Relaxed point defects in Te3Y4As2 (P-3m1)

Each is one defect in a periodic cell, named by the atoms that it adds and removes. Nearby atoms may have rearranged, and its site needn't be the most stable one. Unless it was free, the lattice is the bulk crystal's, which may come from another functional.

One Te vacancy (As14Te20Y28), relaxed in r2SCAN+rVV10:
62
Lattice="-8.4852 -7.3484 0 10.6066 -3.6742 0 -19.0918 -3.6742 17.131" pbc="T T T"
Te 0.002 -7.36 0.009
Te -8.476 -7.341 0.009
Te -4.245 -7.35 0.005
Te 4.232 -7.344 0.009
Te -2.121 -3.674 0.009
Te 2.123 -3.675 0.005
Te 6.364 -3.672 0.005
Y -6.347 -8.574 1.998
Y -2.13 -8.587 1.998
Y -4.251 -4.907 1.978
Y 0.011 -4.902 1.978
Y 4.235 -4.884 1.998
Y -2.124 -1.213 1.978
Y 2.121 -8.573 2.053
As -4.243 -9.798 3.472
As 0.01 -9.795 3.499
As -6.371 -6.116 3.499
As -2.143 -6.105 3.455
As 2.119 -6.134 3.499
As -0.005 -2.478 3.455
As -4.215 -2.44 3.455
Y -8.482 -7.533 5.124
Y -0.161 -7.259 5.124
Y -6.206 -3.579 5.124
Y -6.358 -11.043 5.27
Y -12.713 -7.333 5.27
Y -4.264 -7.343 5.27
Y -2.121 -3.674 5.29
Te -14.857 -8.624 6.942
Te -2.073 -8.555 6.942
Te -10.552 -8.526 6.949
Te -6.404 -8.541 6.942
Te 0.014 -4.97 6.949
Te -4.311 -4.876 6.949
Te -16.97 -9.8 10.184
Te -12.726 -9.795 10.191
Te -8.484 -9.801 10.191
Te -14.849 -6.124 10.189
Te -10.605 -6.122 10.184
Te -6.366 -6.123 10.184
Te -2.125 -6.123 10.191
Y -14.846 -11.021 11.847
Y -16.968 -7.351 11.849
Y -8.485 -7.352 11.847
Y -12.727 -7.345 11.849
Y -4.246 -7.349 11.849
Y -10.61 -3.673 11.847
Y -10.607 -11.023 11.85
As -16.97 -12.247 13.68
As -12.727 -12.247 13.685
As -19.092 -8.573 13.685
As -14.85 -8.574 13.685
As -10.607 -8.574 13.685
As -16.971 -4.898 13.685
As -12.727 -4.899 13.685
Y -14.85 -13.469 15.114
Y -21.212 -9.798 15.119
Y -16.972 -9.8 15.114
Y -12.729 -9.799 15.119
Y -19.092 -6.123 15.119
Y -14.849 -6.124 15.119
Y -10.604 -6.124 15.114
